Relaxed structures from a DFT study of interstitial H near the interface of monoclinic HfO2(001) on amorphous SiO2

They can include metastable forms and reference structures, such as a clean host or a free molecule. Learned potentials proposed many of the starting structures, and made any amorphous part.

A periodic cell (HHf100O356Si78, charge -1), relaxed in HSE06:
535
Lattice="11.5873 11.5557 0 -11.3424 11.5557 0 0 0 26.6217" pbc="T T T"
O -0.956 1.825 0.116
O 0.518 4.08 0.064
O 2.881 8.642 0.098
O -3.528 8.824 0.096
O 7.939 8.839 0.112
O -8.004 11.33 0.089
O 3.45 11.322 0.099
O -0.847 13.377 0.108
O 0.636 15.634 0.061
O 3.01 20.201 0.098
O 1.17 6.74 0.206
O 1.309 18.295 0.217
O -5.178 15.71 0.316
O 6.287 15.705 0.314
O -1.837 5.307 0.513
O 0.594 9.306 0.508
O -8.55 13.855 0.515
O 2.901 13.852 0.513
O -1.712 16.86 0.522
O 0.717 20.864 0.517
O -3.873 11.806 0.614
O 7.584 11.817 0.632
Hf -5.765 11.406 0.658
Hf 5.693 11.411 0.683
O -6.009 7.015 0.758
O 5.447 7.016 0.779
Hf 3.67 18.337 0.949
Hf 3.538 6.783 0.969
Hf -1.464 9.016 0.962
Hf -1.343 20.572 0.974
Hf 0.794 2.234 1.227
Hf 0.905 13.789 1.223
Hf -3.702 4.489 1.255
Hf -3.58 16.047 1.255
Hf -2.216 12.348 1.409
Hf 9.253 12.347 1.414
Hf -6.612 14.748 1.388
Hf 4.85 14.75 1.388
Hf 0.127 5.591 1.583
Hf -9.054 10.103 1.556
Hf 2.406 10.099 1.554
Hf 0.249 17.145 1.586
Hf -4.645 7.997 1.674
Hf 6.82 7.996 1.68
O 3.619 4.898 1.766
O -10.141 11.873 1.783
O 1.316 11.872 1.78
O -3.029 14.242 1.817
O 8.442 14.245 1.821
O 3.74 16.459 1.762
O -5.619 9.735 1.878
O 5.852 9.734 1.891
O -0.839 7.355 2.001
O -0.713 18.911 2.008
O -1.337 10.693 2.39
O 10.131 10.693 2.404
O -5.87 13.005 2.358
O 5.595 13.01 2.364
O 0.911 3.78 2.547
O -3.721 6.171 2.465
O 1.031 15.333 2.544
O -3.599 17.727 2.467
O -8.181 8.355 2.571
O 3.285 8.363 2.575
O -0.636 1.747 2.744
O -2.85 8.672 2.715
O 8.618 8.672 2.722
O -0.52 13.304 2.739
O 1.684 6.275 2.814
O -7.614 10.962 2.794
O 3.855 10.966 2.788
O -5.036 15.576 2.832
O 6.427 15.577 2.83
O 1.796 17.825 2.827
O -1.14 5.118 3.225
O -7.797 14.408 3.229
O 3.666 14.411 3.225
O -1.019 16.673 3.227
O 1.247 9.739 3.272
O -3.197 12.116 3.284
O 8.272 12.119 3.291
O 1.373 21.295 3.273
O -5.578 7.584 3.489
O 5.893 7.588 3.5
Hf 2.623 4.618 3.696
Hf -1.973 6.972 3.707
Hf -6.63 9.35 3.748
Hf -11.125 11.558 3.659
Hf 0.339 11.559 3.654
Hf -4.197 13.849 3.69
Hf 7.27 13.85 3.693
Hf 2.743 16.175 3.698
Hf -1.849 18.528 3.712
Hf 4.838 9.354 3.751
Hf -7.37 12.61 4.033
Hf 4.093 12.613 4.033
Hf 1.771 7.934 4.134
Hf -2.799 10.302 4.096
Hf 8.668 10.304 4.104
Hf 1.892 19.488 4.134
Hf -0.604 3.356 4.161
Hf -5.15 5.693 4.178
Hf -0.484 14.911 4.159
Hf -5.026 17.248 4.179
O -9.404 12.347 4.416
O 2.059 12.35 4.41
O -2.607 3.044 4.51
O 4.322 5.394 4.481
O -4.81 10.032 4.456
O 6.657 10.039 4.46
O -2.487 14.597 4.508
O 4.444 16.946 4.483
O -0.238 7.561 4.562
O -0.116 19.116 4.569
O -0.921 10.558 5.04
O -5.48 12.875 5.034
O 5.985 12.878 5.037
O 1.309 3.64 5.104
O -3.248 5.935 5.117
O 10.547 10.559 5.051
O 1.429 15.196 5.102
O -3.125 17.491 5.117
O -7.821 8.254 5.16
O 3.645 8.255 5.163
O -0.309 1.471 5.342
O -0.188 13.026 5.335
O 2.068 6.08 5.412
O -2.51 8.387 5.369
O -7.083 10.722 5.353
O 4.381 10.726 5.352
O -4.736 15.337 5.389
O 6.73 15.338 5.388
O 2.191 17.635 5.418
O -2.388 19.944 5.371
O 1.365 8.971 5.92
O -3.184 11.299 5.921
O 8.283 11.3 5.929
O -7.744 13.601 5.905
O 3.719 13.606 5.902
O 1.486 20.528 5.921
O -0.965 4.387 5.957
O -5.508 6.597 6.049
O -0.844 15.941 5.957
O 5.957 6.592 6.054
Hf 1.596 1.74 6.29
Hf -2.982 4.059 6.35
Hf -0.611 8.621 6.34
Hf -5.181 10.961 6.297
Hf 6.284 10.965 6.3
Hf 1.716 13.298 6.285
Hf -2.86 15.614 6.349
Hf -0.49 20.178 6.347
Hf 3.93 6.36 6.379
Hf 4.051 17.914 6.38
Hf -8.359 9.656 6.749
Hf 3.11 9.657 6.749
Hf -1.439 11.976 6.71
Hf 10.028 11.976 6.72
Hf -6.023 14.309 6.721
Hf 5.44 14.313 6.722
Hf 0.776 5.067 6.792
Hf -3.764 7.349 6.793
Hf 0.894 16.624 6.795
Hf -3.642 18.909 6.793
O -9.326 11.447 7.044
O 2.137 11.447 7.035
O 4.367 4.533 7.14
O -4.748 9.125 7.104
O 6.712 9.126 7.101
O -2.374 13.791 7.13
O 9.091 13.793 7.132
O 4.49 16.093 7.147
O -0.149 6.857 7.234
O -0.027 18.415 7.238
O -0.587 10.279 7.635
O -0.461 21.834 7.649
O 1.653 3.355 7.715
O -5.136 12.604 7.655
O 6.329 12.609 7.66
O 1.774 14.911 7.712
O -2.893 5.657 7.769
O -7.466 7.958 7.767
O 4.003 7.959 7.769
O -2.773 17.215 7.762
O -6.679 10.516 7.935
O 4.786 10.521 7.934
O 0.225 12.848 7.942
O 0.107 1.289 7.954
O 2.453 5.917 8.037
O -2.11 8.19 8.031
O -4.317 15.18 7.996
O 7.144 15.182 7.993
O 2.571 17.471 8.044
O -1.99 19.752 8.028
O 2.014 9.305 8.509
O -2.516 11.635 8.516
O 8.953 11.64 8.522
O -7.057 13.989 8.542
O 4.402 13.991 8.537
O 2.132 20.857 8.511
O -0.306 4.709 8.617
O -0.184 16.265 8.617
O -4.803 7.032 8.677
O 6.676 7.041 8.684
Hf -5.802 8.803 8.943
Hf 5.672 8.81 8.948
Hf -10.377 11.114 8.882
Hf 1.089 11.117 8.869
Hf -3.429 13.428 8.905
Hf 8.035 13.428 8.905
Hf 3.33 4.212 8.976
Hf 3.441 15.764 8.982
Hf -1.232 6.512 9.07
Hf -1.118 18.071 9.075
Hf -6.64 12.151 9.287
Hf 4.821 12.156 9.29
Hf 0.165 2.897 9.379
Hf -4.369 5.206 9.442
Hf -2.09 9.829 9.357
Hf 9.378 9.826 9.371
Hf 0.277 14.451 9.376
Hf -4.235 16.764 9.44
Hf 2.499 7.557 9.46
Hf 2.604 19.108 9.464
O -4.076 9.525 9.73
O 7.388 9.555 9.726
O -8.636 11.813 9.668
O 2.826 11.822 9.658
O -1.824 2.446 9.862
O 0.534 7.103 9.918
O -1.707 13.996 9.866
O 5.213 16.447 9.871
O -6.242 16.456 9.856
O 0.647 18.652 9.925
O -0.208 10.133 10.187
O -4.752 12.393 10.246
O -0.084 21.697 10.209
O 2.03 3.18 10.309
O 6.704 12.408 10.256
O 2.136 14.74 10.307
O -2.505 5.379 10.393
O -7.044 7.737 10.393
O 4.436 7.739 10.391
O -2.37 16.906 10.37
O -6.328 10.225 10.518
O 5.135 10.235 10.518
O 0.586 12.547 10.536
O -4.007 14.844 10.537
O 7.46 14.848 10.527
O 0.469 0.997 10.559
O 2.841 5.601 10.631
O 2.951 17.156 10.646
O -1.765 7.905 10.732
O -1.651 19.478 10.715
O 2.122 8.825 11.113
O -2.496 10.931 11.133
O 8.971 10.963 11.14
O -7.02 13.161 11.07
O 4.434 13.187 11.065
O 2.223 20.381 11.112
O -0.206 3.875 11.248
O -0.096 15.423 11.259
O -4.753 6.116 11.525
Hf -9.019 12.764 11.534
Hf 2.437 12.768 11.525
O -4.62 17.671 11.527
Hf -2.245 3.625 11.582
Hf 4.718 5.921 11.63
Hf -4.406 10.441 11.608
Hf 7.058 10.484 11.605
Hf -2.129 15.19 11.592
Hf 4.824 17.475 11.639
Hf 0.127 8.23 11.715
Hf 0.212 19.802 11.714
Hf -0.704 11.517 11.816
Hf 10.757 11.536 11.845
Hf -5.204 13.738 11.796
Hf 6.244 13.767 11.799
Hf -7.622 9.463 11.9
Hf 3.864 9.466 11.915
Hf 1.566 4.587 12.036
Hf 1.66 16.151 12.05
O -8.462 11.132 12.346
O 3.024 11.139 12.327
Hf -3.047 7.021 12.398
O -3.943 8.747 12.383
O 7.506 8.786 12.374
O -6.322 15.4 12.467
O 5.117 15.418 12.501
Hf -2.98 18.607 12.485
O 1.476 6.849 12.569
O 1.559 18.42 12.575
O -0.448 9.819 12.692
O -0.341 21.389 12.711
O -1.692 13.191 12.762
O 9.752 13.227 12.782
O 2.653 14.446 12.85
O 2.557 2.88 12.852
O -4.124 12.198 12.86
O 7.327 12.25 12.878
O -7.48 7.703 12.997
O 4.014 7.69 12.99
O 7.731 14.648 13.027
O -2.111 4.942 13.083
O -6.032 10.492 13.1
O 5.465 10.533 13.093
O 0.82 12.188 13.127
O -3.716 14.593 13.05
O -2.023 16.512 13.098
O -0.967 7.056 13.174
O -10.674 12.206 13.183
O -0.896 18.639 13.193
O 3.298 5.375 13.265
O 3.387 16.947 13.279
Si -7.322 14.654 13.535
O 0.475 4.76 13.648
Si 2.729 6.867 13.592
O -6.538 13.143 13.592
Si -3.069 13.22 13.624
O 4.898 13.16 13.601
Si 8.369 13.287 13.641
Si 4.108 14.656 13.553
Si 2.815 18.439 13.591
O 0.558 16.34 13.661
Si -0.871 5.567 13.939
Si -0.788 17.151 13.958
O 1.613 9.796 14.246
Si -6.312 11.6 14.25
Si 5.174 11.62 14.263
O 1.705 21.39 14.283
O -3.363 6.93 14.379
Si 0.842 11.259 14.444
O -3.375 18.516 14.409
Si -10.677 11.281 14.503
O -0.665 10.993 15.029
O -7.377 15.074 15.04
O 2.304 7.391 15.057
O 3.935 11.043 15.074
O 10.749 11.006 15.086
O -7.557 11.128 15.119
O 3.991 15.067 15.064
O 2.398 18.965 15.06
O -3.071 13.14 15.241
O 8.329 13.282 15.255
O -5.169 11.752 15.367
O 6.262 11.862 15.416
O -1.049 5.357 15.534
Si 1.619 8.783 15.531
Si 1.714 20.359 15.544
O -2.499 9.106 15.596
O 8.957 9.069 15.557
O -0.972 16.985 15.554
O 1.648 11.956 15.677
Si -3.209 7.644 15.799
O -9.871 11.951 15.761
Si -3.282 19.276 15.842
O 0.067 8.613 15.927
Si -1.09 9.759 16.001
O 0.18 20.213 15.984
Si -1.033 21.311 16.048
Si -4.382 12.874 16.208
Si -8.597 11.126 16.341
Si 2.904 11.121 16.299
Si 7.039 12.999 16.254
O -4.671 7.815 16.444
O 6.601 8.021 16.385
O -5.228 14.249 16.357
O 6.132 14.357 16.415
Si -6.614 15.095 16.454
Si 4.727 15.171 16.486
O -9.004 9.582 16.677
O 2.413 9.612 16.677
O 4.857 16.758 16.749
O 4.899 5.077 16.802
O -2.386 6.874 16.993
O -2.481 18.403 16.999
Si -1.167 5.817 17.078
Si -1.203 17.43 17.094
O 4.495 7.58 17.548
O -1.155 10.34 17.488
O 10.188 10.293 17.548
O 3.504 11.925 17.541
O -7.657 14.423 17.455
O 3.675 14.57 17.538
O 0.21 6.506 17.561
O -6.9 7.732 17.642
O 0.136 18.182 17.623
H 4.899 9.766 17.679
O -8.009 11.822 17.658
O -4.082 12.28 17.679
O 7.414 12.47 17.715
Si -5.378 8.293 17.796
Si 5.869 8.653 17.751
Si 4.24 6.076 17.914
O 7.16 9.827 17.927
O -5.109 9.872 17.898
Si 4.258 17.739 17.897
O 2.667 17.62 18.039
O 2.651 5.792 18.13
O -1.419 4.643 18.211
O -1.363 16.21 18.201
Si -8.17 13.257 18.4
Si 3.215 13.278 18.373
Si -4.364 11.046 18.722
Si 7.299 11.163 18.736
O 1.644 13.329 18.713
O 1.643 1.964 18.779
Si 1.27 6.287 18.763
Si 1.259 17.955 18.751
Si -1.325 10.568 19.061
Si 10.193 10.702 19.097
O -4.839 7.648 19.194
O 6.328 7.931 19.224
O 4.998 17.23 19.242
O 4.985 5.634 19.284
O 11.205 11.935 19.27
O -2.923 10.647 19.36
O -0.553 11.924 19.458
O 1.411 7.66 19.599
O 8.713 11.138 19.569
O 1.44 19.281 19.638
Si -0.75 4.358 19.694
O -7.237 13.262 19.694
O 4.144 13.267 19.674
Si -0.655 15.933 19.666
O 0.759 16.732 19.682
O 0.644 5.17 19.755
O 6.032 11.376 19.753
Si 0.526 1.544 19.863
O -0.635 9.35 19.879
O -5.407 11.367 19.909
Si 0.537 13.04 19.861
Si -5.385 6.387 20.04
Si 6.041 6.597 20.029
O -0.324 14.393 20.017
O -0.526 21.042 19.979
O -0.438 2.819 20.055
O -4.162 5.38 20.294
O -3.962 17.275 20.309
O 1.877 10.093 20.415
Si 0.808 8.869 20.455
O -9.545 10.11 20.49
Si 0.9 20.503 20.515
Si 5.02 12.287 20.605
Si -6.424 12.327 20.708
O -1.717 4.855 20.895
O -1.584 16.458 20.882
O 1.367 12.533 21.183
O -10.046 12.574 21.215
Si -3.181 4.987 21.518
O -6.034 6.777 21.48
O 5.368 6.867 21.5
Si 2.267 11.206 21.537
O 3.873 11.493 21.483
O 6.003 13.221 21.481
O -5.429 13.278 21.536
Si -3.047 16.699 21.494
Si -9.181 11.24 21.602
O -7.573 11.54 21.577
O 0.612 8.454 22.019
O 5.327 15.701 21.99
O -6.185 15.752 21.978
O 7.858 15.131 22.149
O -3.642 15.274 22.075
O 0.725 20.048 22.066
Si 6.366 14.508 22.352
Si -5.099 14.614 22.354
Si 4.999 5.712 22.547
O -3.213 6.186 22.636
Si 5.141 17.207 22.563
O -3.016 17.814 22.696
O -9.693 10.621 23.039
O 1.782 10.581 22.98
O 3.525 5.83 23.142
O 3.652 17.343 23.111
Si 0.798 9.32 23.37
Si 0.915 20.905 23.416
O -5.473 5.807 23.846
O -5.329 17.373 23.811
O -0.64 9.817 23.906
O 6.167 13.987 23.885
O -5.267 14.089 23.895
Si -4.085 6.591 23.955
Si -3.957 18.173 23.974
O -0.52 21.385 23.961
O -4.37 8.15 24.239
O 7.078 8.169 24.271
O -1.206 12.24 24.327
O 10.255 12.254 24.344
O -0.241 2.981 24.428
O 1.72 4.641 24.389
O -0.123 14.53 24.427
O 1.829 16.201 24.383
O -3.15 10.361 24.467
O 8.304 10.383 24.492
Si 3.22 5.168 24.585
O 1.356 8.41 24.588
O -7.79 12.999 24.588
O 3.646 12.973 24.592
Si 3.337 16.704 24.571
O 1.484 19.969 24.605
O -0.738 5.501 24.757
Si -1.628 10.735 24.774
Si 9.825 10.756 24.803
O -0.632 17.052 24.764
Si -6.512 14.002 24.898
Si 4.928 13.965 24.894
O 4.268 15.426 24.943
O -7.193 15.45 24.977
Si 0.332 4.349 25.074
Si 0.442 15.902 25.072
Si -0.366 1.607 25.215
Si -0.253 13.152 25.209
O -3.305 6.02 25.258
Si -4.178 9.394 25.274
Si 7.277 9.412 25.295
O -3.203 17.594 25.297
O 3.436 6.215 25.736
O -5.496 10.204 25.694
O 5.959 10.217 25.717
O -10.199 12.64 25.673
O 1.25 12.626 25.678
O 3.568 17.756 25.715
Si -1.779 6.213 25.759
Si -1.666 17.77 25.769
O -1.325 7.719 25.997
Si 2.884 12.645 25.985
Si -8.562 12.659 25.975
O -1.199 19.272 26.012
Si 1.388 8.217 26.185
Si 1.512 19.774 26.199
O -1.477 10.737 26.393
O 9.978 10.757 26.422
O -6.11 13.383 26.364
O 5.333 13.378 26.37
